Relaxed crystal structures

BaNiZn2 (Cmcm), relaxed in r2SCAN:
{"group": "Cmcm", "cell": {"a": 4.086, "b": 11.47, "c": 7.347}, "sites": [["Ba", "4c", 0, 0.041, 0.25], ["Ni", "4c", 0, 0.778, 0.25], ["Zn", "8f", 0, 0.3059, 0.0655]]}

YNiAl5 (P4/mmm), relaxed in r2SCAN:
{"group": "P4/mmm", "cell": {"a": 4.2, "c": 6.808}, "sites": [["Y", "1a", 0, 0, 0], ["Ni", "1b", 0, 0, 0.5], ["Al", "1c", 0.5, 0.5, 0], ["Al", "4i", 0, 0.5, 0.3083]]}

YNiAl5 (Cmcm), relaxed in r2SCAN:
{"group": "Cmcm", "cell": {"a": 4.094, "b": 18.968, "c": 6.667}, "sites": [["Y", "4c", 0, 0.1405, 0.25], ["Ni", "4c", 0, 0.7657, 0.25], ["Al", "8f", 0, 0.2964, 0.0569], ["Al", "4c", 0, 0.8866, 0.25], ["Al", "4a", 0, 0, 0], ["Al", "4c", 0, 0.4876, 0.25]]}

TlNi2S2 (I4/mmm), relaxed in r2SCAN:
{"group": "I4/mmm", "cell": {"a": 3.671, "c": 13.64}, "sites": [["Tl", "2a", 0, 0, 0], ["Ni", "4d", 0, 0.5, 0.25], ["S", "4e", 0, 0, 0.3484]]}

TlNi2S2 (I4/mmm), no spin, relaxed in r2SCAN:
{"group": "I4/mmm", "cell": {"a": 3.77, "c": 12.812}, "sites": [["Tl", "2a", 0, 0, 0], ["Ni", "4d", 0, 0.5, 0.25], ["S", "4e", 0, 0, 0.3429]]}

TlNi2S2 (I4/mmm), relaxed in PBEsol:
{"group": "I4/mmm", "cell": {"a": 3.713, "c": 12.564}, "sites": [["Tl", "2a", 0, 0, 0], ["Ni", "4d", 0, 0.5, 0.25], ["S", "4e", 0, 0, 0.3464]]}

Nb6NiRh (Pm-3), relaxed in r2SCAN:
{"group": "Pm-3", "cell": {"a": 5.11}, "sites": [["Nb", "6f", 0.2493, 0, 0.5], ["Ni", "1a", 0, 0, 0], ["Rh", "1b", 0.5, 0.5, 0.5]]}

NiAl5 (I4/mcm), relaxed in r2SCAN:
{"group": "I4/mcm", "cell": {"a": 6.165, "c": 9.772}, "sites": [["Ni", "4a", 0, 0, 0.25], ["Al", "4c", 0, 0, 0], ["Al", "16l", 0.1544, 0.6544, 0.144]]}
